Relaxed structures from a DFT study of the As vacancy at the As core of the 90° Shockley partial in GaAs (F-43m)

They can include metastable forms and reference structures, such as a clean host or a free molecule. Learned potentials proposed many of the starting structures, and made any amorphous part.

The defect in the dipole's cell (As287Ga288, charge -1), relaxed in r2SCAN:
575
Lattice="19.6274 -19.6999 0.0151 21.968 19.6999 -0.0305 0 0 16.0337" pbc="T T T"
As 20.433 -16.826 0.024
Ga 22.723 -16.001 0.019
As 15.69 -13.518 0.019
As 22.621 -13.544 0.013
Ga 18.008 -12.702 0.019
As 10.983 -10.249 0.023
As 17.972 -10.242 0.013
Ga 20.29 -9.429 0.009
As 20.322 -6.971 0.008
Ga 29.455 -6.278 0.005
Ga 8.594 -6.117 0.021
Ga 15.701 -6.134 0.004
Ga 22.638 -6.149 0.004
As 8.501 -3.66 0.023
As 15.828 -3.678 -0.002
As 22.762 -3.69 0.001
As 36.202 -3.74 0.032
Ga 3.81 -2.868 0.023
Ga 18.188 -2.862 0.004
Ga 25.084 -2.862 -0.001
As 18.537 -0.418 0.004
As 38.182 -0.419 -0.012
Ga 1.118 0.415 0.039
Ga 20.863 0.423 -0.006
Ga 27.965 0.356 0.004
As 21.149 2.874 -0.001
As 35.457 2.87 0.022
As 14.362 3.004 -0.007
Ga 23.486 3.701 0.002
Ga 37.768 3.723 0.001
Ga 16.643 3.758 0.001
As 30.623 6.08 0.013
As 16.711 6.194 0.003
As 23.589 6.159 -0.001
Ga 19.004 7 -0.002
Ga 25.924 6.965 0.006
Ga 32.953 6.961 0.011
As 12.129 9.417 -0.015
As 19.021 9.449 0.002
As 25.951 9.429 0
Ga 14.425 10.215 0.016
Ga 21.321 10.269 -0.004
Ga 28.278 10.251 0.01
As 21.278 12.724 -0.004
As 28.247 12.718 -0.003
Ga 16.671 13.509 0.004
Ga 23.583 13.544 -0.007
As 23.472 15.998 -0.011
Ga 18.839 16.824 -0.005
Ga 31.729 -3.446 0.134
As 3.457 -0.417 0.089
Ga 7.911 0.396 0.065
Ga 35.86 0.422 0.091
Ga 30.612 3.583 0.115
As 14.395 12.659 0.05
Ga 13.885 0.623 0.273
Ga 11.643 0.612 1.308
Ga 12.176 -6.048 1.947
As 12.238 -3.566 1.856
As 34.572 -0.439 1.947
As 10.972 2.934 1.899
Ga 8.706 7.014 1.947
As 16.984 -16.813 2.03
Ga 19.284 -15.986 2.029
As 19.173 -13.531 2.021
As 26.048 -13.506 1.992
Ga 14.489 -12.721 2.026
Ga 21.476 -12.715 2.016
As 21.437 -10.26 2.011
As 28.306 -10.253 1.988
As 14.476 -10.243 2.014
Ga 30.615 -9.492 2
Ga 9.819 -9.391 2.033
Ga 16.807 -9.42 2.019
Ga 23.737 -9.434 2.01
As 30.597 -7.06 2.009
As 16.841 -6.954 2.022
As 23.761 -6.983 2.007
As 9.827 -6.898 2.02
Ga 26.064 -6.173 2.007
Ga 19.177 -6.144 2.014
As 5.024 -3.673 2.034
As 19.305 -3.685 2.018
As 26.158 -3.723 2.002
Ga 21.644 -2.853 2.004
Ga 28.449 -2.888 2.038
Ga 14.68 -2.805 1.981
Ga 35.102 -2.817 2.02
As 29.063 -0.523 1.968
As 21.989 -0.407 1.991
Ga 17.499 0.416 2.031
Ga 24.361 0.411 1.954
Ga 39.282 0.429 1.997
As 31.839 2.676 2.047
As 4.241 2.871 2.009
As 17.72 2.874 2.003
As 24.658 2.863 1.988
Ga 27.044 3.645 2.007
Ga 34.173 3.617 2.021
Ga 20.024 3.703 2.004
Ga 6.495 3.753 1.966
Ga 13.214 3.824 1.97
As 27.104 6.121 1.997
As 34.132 6.107 2.005
As 13.271 6.243 2
As 20.13 6.16 2.001
Ga 29.459 6.917 2.034
Ga 15.574 6.995 2.006
Ga 22.441 6.987 2.002
As 15.577 9.433 2.017
As 22.473 9.446 2.001
As 29.471 9.413 2.008
Ga 17.866 10.257 2.004
Ga 24.79 10.268 2.002
As 17.823 12.706 2.006
As 24.76 12.73 2
Ga 20.111 13.537 1.999
Ga 27.079 13.565 2.004
As 19.996 15.987 1.996
Ga 22.279 16.82 1.99
As 21.969 19.277 1.997
Ga 32.876 -6.233 2.075
Ga 7.344 -2.793 2.07
As 15.209 -0.396 2.061
Ga 4.653 0.422 2.077
As 32.855 -3.763 2.197
As 7.036 -0.339 2.21
Ga 31.77 0.092 2.305
As 11.755 -0.36 3.636
Ga 11.188 -2.749 3.917
Ga 27.791 0.323 3.91
Ga 35.802 0.4 3.879
Ga 9.86 3.803 3.928
As 9.849 6.235 3.943
As 20.44 -16.824 4.032
Ga 22.731 -15.997 4.031
As 15.689 -13.531 4.024
As 22.62 -13.545 4.02
Ga 18.005 -12.711 4.024
Ga 24.91 -12.722 4.011
As 10.983 -10.261 4.03
As 17.973 -10.252 4.018
As 24.863 -10.276 4.01
Ga 27.157 -9.474 3.998
Ga 13.304 -9.384 4.01
Ga 20.29 -9.436 4.015
As 20.324 -6.98 4.013
As 27.151 -7.043 4.008
As 13.321 -6.894 3.987
Ga 29.452 -6.3 4.016
Ga 22.635 -6.151 4.01
Ga 15.677 -6.104 4.024
Ga 8.671 -6.003 4.03
As 29.442 -3.894 4.014
As 22.756 -3.697 4.005
As 36.212 -3.727 4.013
As 15.773 -3.638 4.032
As 8.697 -3.495 4.037
Ga 3.782 -2.879 4.027
Ga 25.071 -2.872 4.003
Ga 18.155 -2.844 4.017
As 3.446 -0.423 4.029
As 25.424 -0.434 3.969
As 38.162 -0.412 3.986
Ga 1.128 0.42 4.014
Ga 14.053 0.399 4.048
Ga 20.87 0.422 4.018
As 28.199 2.78 4.007
As 14.288 2.873 3.956
As 21.161 2.874 4
As 35.441 2.855 4.006
As 7.577 2.998 3.995
Ga 30.639 3.499 4.049
Ga 16.582 3.689 4
Ga 23.5 3.696 3.991
Ga 37.752 3.709 3.998
As 30.626 6.029 4.037
As 16.682 6.146 4.006
As 23.603 6.161 3.996
Ga 32.944 6.942 4.008
Ga 12.138 7.024 4
Ga 18.982 6.97 4.003
Ga 25.938 6.977 3.995
As 19.007 9.425 4.003
As 12.127 9.452 4.004
As 25.974 9.45 3.998
Ga 14.428 10.229 4.017
Ga 21.308 10.256 4.004
Ga 28.307 10.289 4.004
As 14.407 12.667 4.044
As 21.266 12.711 4.003
As 28.307 12.777 4
Ga 16.677 13.527 4.008
Ga 23.569 13.533 4.001
As 23.452 15.987 3.997
Ga 18.843 16.834 3.998
As 18.52 -0.402 4.074
Ga 31.636 -2.955 4.211
Ga 8.072 0.608 4.297
As 31.169 -0.583 4.625
Ga 10.31 0.6 5.333
As 28.855 -0.576 5.905
As 10.945 2.924 5.908
As 16.967 -16.819 6.037
Ga 19.274 -15.994 6.037
As 19.166 -13.538 6.031
As 26.046 -13.505 6.028
Ga 14.506 -12.703 6.024
Ga 21.471 -12.722 6.027
As 21.429 -10.267 6.022
As 28.308 -10.259 6
As 14.483 -10.233 6.011
Ga 30.608 -9.474 6.024
Ga 9.817 -9.396 6.029
Ga 16.813 -9.422 6.019
Ga 23.729 -9.443 6.012
As 16.848 -6.962 6.013
As 23.746 -6.995 6.015
As 30.601 -7.047 6.028
As 9.825 -6.903 6.032
Ga 26.048 -6.195 6.012
Ga 12.171 -6.051 6.011
Ga 19.18 -6.15 6.015
As 26.116 -3.755 6.018
As 4.997 -3.703 6.022
As 19.307 -3.695 6.009
As 12.225 -3.563 6.009
Ga 28.4 -2.956 5.992
Ga 21.642 -2.862 6.006
Ga 35.08 -2.9 6.017
Ga 7.303 -2.813 6.02
As 21.986 -0.417 6.006
As 34.848 -0.443 5.953
Ga 24.314 0.425 5.97
Ga 39.293 0.427 5.983
As 4.235 2.875 6.023
As 17.699 2.87 6.009
As 24.639 2.872 5.996
Ga 13.235 3.716 5.97
Ga 20.018 3.691 6.001
Ga 27.01 3.673 5.975
Ga 34.241 3.674 6.028
Ga 6.5 3.754 6.025
As 27.09 6.141 5.999
As 34.158 6.144 6.012
As 13.259 6.167 5.987
As 20.125 6.152 6.006
Ga 29.442 6.936 6.008
Ga 8.71 7.003 5.964
Ga 15.554 6.974 6.006
Ga 22.44 6.975 6
As 15.568 9.419 6.017
As 22.469 9.435 6.005
As 29.464 9.425 6.008
Ga 17.863 10.241 6.005
Ga 24.786 10.253 6.002
As 17.826 12.689 6.002
As 24.749 12.713 6.002
Ga 20.111 13.535 6.007
Ga 27.066 13.542 5.998
As 20.001 15.989 6.001
Ga 22.285 16.825 6.005
As 22.006 19.287 6.004
Ga 32.89 -6.256 6.068
As 32.864 -3.831 6.112
Ga 14.636 -2.777 6.058
As 6.75 -0.402 6.102
Ga 4.47 0.411 6.068
Ga 17.323 0.424 6.071
As 31.927 2.778 6.112
As 14.93 -0.328 6.198
Ga 32.557 0.367 6.36
As 10.2 -0.387 7.642
Ga 10.812 -2.775 7.917
Ga 27.752 0.405 7.877
Ga 9.875 3.77 7.928
As 20.436 -16.827 8.043
Ga 22.725 -15.998 8.038
As 15.68 -13.531 8.034
As 22.625 -13.541 8.03
Ga 18 -12.711 8.035
Ga 24.906 -12.682 8.02
As 10.978 -10.258 8.038
As 17.965 -10.25 8.029
As 24.875 -10.239 8.017
Ga 13.31 -9.417 8.017
Ga 20.283 -9.435 8.026
Ga 27.177 -9.44 8.003
As 20.312 -6.978 8.025
As 27.192 -6.996 8.011
As 13.349 -6.943 7.994
Ga 22.626 -6.154 8.019
Ga 29.493 -6.203 8.023
Ga 8.593 -6.117 8.036
Ga 15.697 -6.138 8.02
As 29.542 -3.757 8.007
As 36.219 -3.778 8.007
As 8.501 -3.66 8.039
As 15.824 -3.681 8.014
As 22.736 -3.698 8.02
Ga 3.808 -2.871 8.042
Ga 18.182 -2.865 8.017
Ga 25.048 -2.865 8.005
As 18.533 -0.421 8.015
As 25.396 -0.421 7.975
As 38.234 -0.431 8.009
Ga 20.856 0.424 7.995
Ga 35.926 0.379 7.95
As 28.164 2.84 7.984
As 35.449 2.823 8.029
As 7.633 2.877 8.004
As 21.148 2.873 8.009
As 14.364 3.003 8.007
Ga 30.58 3.59 8.041
Ga 23.485 3.7 7.998
Ga 37.755 3.709 8.02
Ga 16.645 3.758 8.013
As 30.602 6.085 8.024
As 9.843 6.204 7.961
As 16.711 6.195 8.013
As 23.589 6.158 8.008
Ga 32.937 6.947 8.009
Ga 12.14 6.98 7.988
Ga 19.006 7 8.011
Ga 25.922 6.965 8.004
As 12.133 9.41 7.995
As 19.019 9.448 8.014
As 25.95 9.429 8.01
Ga 14.427 10.212 8.026
Ga 28.278 10.248 8.012
Ga 21.32 10.266 8.011
As 21.276 12.72 8.012
As 28.247 12.716 8.008
Ga 16.68 13.483 8.007
Ga 23.581 13.54 8.01
As 23.47 15.995 8.009
Ga 18.845 16.805 8.01
As 3.458 -0.419 8.116
Ga 1.121 0.415 8.071
Ga 7.91 0.396 8.082
As 14.4 12.648 8.054
Ga 31.846 -3.011 8.168
Ga 13.89 0.621 8.287
As 32.406 -0.636 8.647
Ga 11.646 0.609 9.323
As 34.681 -0.592 9.827
As 12.238 -3.566 9.872
As 28.702 -0.467 9.928
As 10.974 2.931 9.914
As 16.987 -16.817 10.045
Ga 19.29 -15.987 10.046
As 19.171 -13.534 10.036
As 26.047 -13.51 10.008
Ga 14.47 -12.747 10.037
Ga 21.476 -12.717 10.032
As 14.462 -10.263 10.03
As 21.435 -10.261 10.027
As 28.303 -10.264 10.002
Ga 30.612 -9.516 10.009
Ga 9.817 -9.39 10.043
Ga 16.796 -9.434 10.035
Ga 23.736 -9.435 10.023
As 30.599 -7.091 10.009
As 16.831 -6.965 10.039
As 23.758 -6.983 10.02
As 9.826 -6.897 10.035
Ga 19.165 -6.152 10.031
Ga 26.061 -6.175 10.008
Ga 12.175 -6.048 9.963
As 19.287 -3.692 10.037
As 26.144 -3.72 10.005
Ga 35.102 -3.001 10.023
Ga 21.62 -2.858 10.021
Ga 28.446 -2.928 9.992
Ga 14.681 -2.805 9.998
As 21.927 -0.408 10.021
Ga 17.503 0.416 10.048
Ga 24.267 0.431 9.975
Ga 39.267 0.428 10.029
As 4.242 2.868 10.026
As 17.721 2.875 10.018
As 24.629 2.874 10.007
Ga 34.155 3.563 10.019
Ga 6.495 3.75 9.983
Ga 20.027 3.702 10.02
Ga 27.004 3.673 10.001
Ga 13.216 3.82 9.985
As 27.087 6.141 10.014
As 34.099 6.068 10.012
As 13.273 6.239 10.014
As 20.13 6.16 10.018
Ga 29.437 6.941 10.029
Ga 8.704 7.006 9.962
Ga 15.577 6.988 10.02
Ga 22.443 6.984 10.016
As 15.58 9.423 10.028
As 22.472 9.443 10.018
As 29.464 9.428 10.021
Ga 17.869 10.25 10.023
Ga 24.791 10.263 10.017
As 17.824 12.699 10.024
As 24.76 12.726 10.017
Ga 20.113 13.527 10.019
Ga 27.08 13.561 10.019
As 19.997 15.979 10.017
Ga 22.279 16.815 10.014
As 21.958 19.272 10.032
Ga 32.883 -6.311 10.098
As 5.025 -3.677 10.052
Ga 7.344 -2.795 10.087
As 15.213 -0.396 10.078
Ga 4.656 0.42 10.099
As 31.694 2.76 10.106
As 32.859 -3.886 10.181
As 7.037 -0.341 10.229
Ga 30.963 0.389 10.301
As 11.758 -0.36 11.653
Ga 11.19 -2.749 11.933
Ga 27.638 0.397 11.923
Ga 9.861 3.797 11.944
As 20.444 -16.826 12.048
Ga 22.735 -15.998 12.047
As 15.677 -13.542 12.038
As 22.619 -13.547 12.036
Ga 18 -12.719 12.038
Ga 24.909 -12.727 12.027
As 10.98 -10.259 12.043
As 17.968 -10.259 12.034
As 24.859 -10.281 12.024
Ga 27.153 -9.487 12.01
Ga 13.303 -9.385 12.025
Ga 20.286 -9.441 12.03
As 27.141 -7.055 12.013
As 20.318 -6.983 12.028
As 13.319 -6.896 12.003
Ga 29.449 -6.354 12.007
Ga 22.629 -6.154 12.021
Ga 15.675 -6.106 12.041
Ga 8.672 -6.003 12.047
As 29.43 -3.94 11.977
As 22.742 -3.699 12.017
Ga 3.784 -2.882 12.045
Ga 25.054 -2.874 12.004
Ga 18.15 -2.845 12.04
As 3.445 -0.426 12.048
As 25.332 -0.422 11.997
As 38.079 -0.428 11.989
Ga 1.127 0.418 12.038
Ga 35.692 0.406 11.962
As 28.139 2.825 12.031
As 14.289 2.873 11.974
As 21.156 2.877 12.026
As 35.424 2.857 12.018
As 7.577 2.994 12.011
Ga 16.585 3.688 12.018
Ga 23.493 3.704 12.019
Ga 37.764 3.699 12.008
As 16.684 6.144 12.025
As 9.848 6.228 11.958
As 23.599 6.166 12.02
Ga 32.944 6.948 12.019
Ga 12.138 7.011 12.016
Ga 18.983 6.97 12.023
Ga 25.933 6.982 12.022
As 12.128 9.437 12.017
As 19.007 9.425 12.026
As 25.972 9.453 12.021
Ga 14.437 10.188 12.042
Ga 21.309 10.252 12.023
Ga 28.304 10.293 12.024
As 21.267 12.708 12.024
As 28.307 12.779 12.018
Ga 16.683 13.497 12.038
Ga 23.571 13.529 12.019
As 23.454 15.984 12.017
Ga 18.842 16.819 12.019
As 36.215 -3.751 12.057
As 15.769 -3.64 12.051
As 8.699 -3.495 12.053
As 18.508 -0.401 12.103
Ga 14.056 0.399 12.066
Ga 20.853 0.426 12.06
Ga 30.546 3.625 12.081
As 30.596 6.106 12.065
As 14.421 12.617 12.063
Ga 31.648 -3.095 12.153
Ga 8.076 0.606 12.313
As 31.094 -0.696 12.59
Ga 10.313 0.599 13.35
As 28.868 -0.61 13.785
Ga 28.403 -3.017 13.942
Ga 32.597 0.565 13.926
As 10.945 2.923 13.926
Ga 19.278 -15.995 14.049
As 19.164 -13.539 14.046
As 26.044 -13.509 14.045
Ga 14.517 -12.695 14.043
Ga 21.47 -12.724 14.041
As 21.428 -10.267 14.037
As 28.303 -10.268 14.014
As 14.486 -10.228 14.027
Ga 30.606 -9.497 14.036
Ga 9.818 -9.394 14.049
Ga 16.817 -9.419 14.037
Ga 23.728 -9.445 14.026
As 30.589 -7.068 14.037
As 16.851 -6.959 14.03
As 23.744 -6.994 14.027
As 9.826 -6.902 14.049
Ga 26.047 -6.201 14.016
Ga 19.184 -6.148 14.033
Ga 12.172 -6.05 14.028
As 26.106 -3.753 14.015
As 5 -3.704 14.04
As 19.311 -3.692 14.028
As 12.224 -3.563 14.027
Ga 21.648 -2.86 14.03
Ga 7.306 -2.814 14.037
As 21.993 -0.414 14.044
Ga 24.323 0.432 14.036
Ga 39.244 0.426 14.004
As 4.236 2.873 14.039
As 17.697 2.87 14.031
As 24.632 2.878 14.031
Ga 13.235 3.716 13.989
Ga 20.017 3.693 14.026
Ga 26.997 3.678 14.034
Ga 6.5 3.751 14.041
As 27.087 6.144 14.033
As 13.259 6.166 14.007
As 20.124 6.153 14.027
As 34.16 6.17 14.028
Ga 8.708 6.995 13.979
Ga 15.556 6.964 14.031
Ga 22.439 6.976 14.025
As 15.572 9.408 14.048
As 22.47 9.435 14.026
As 29.461 9.44 14.036
Ga 17.863 10.241 14.031
Ga 24.787 10.254 14.025
As 17.825 12.692 14.04
As 24.751 12.713 14.022
Ga 20.112 13.536 14.027
Ga 27.068 13.541 14.017
As 19.999 15.993 14.026
Ga 22.285 16.828 14.02
As 21.974 19.287 14.01
As 16.967 -16.817 14.05
Ga 32.892 -6.324 14.074
As 32.856 -3.866 14.103
Ga 35.075 -2.935 14.063
Ga 14.634 -2.777 14.078
As 34.779 -0.459 14.083
As 6.755 -0.403 14.118
Ga 4.475 0.41 14.082
Ga 17.318 0.425 14.098
As 31.912 2.879 14.1
Ga 34.275 3.712 14.057
Ga 29.43 6.959 14.059
As 14.926 -0.327 14.22
As 10.201 -0.387 15.659
Ga 10.812 -2.774 15.935
Ga 9.875 3.771 15.945
Ga 24.901 -12.69 16.036
As 24.863 -10.249 16.034
Ga 27.166 -9.464 16.019
Ga 13.316 -9.41 16.036
As 27.154 -7.024 16.028
As 13.353 -6.938 16.011
As 29.407 -3.819 16.025
As 25.539 -0.429 15.971
As 28.212 2.815 16.008
As 7.633 2.878 16.022
As 9.842 6.206 15.98
Ga 12.139 6.985 16.009
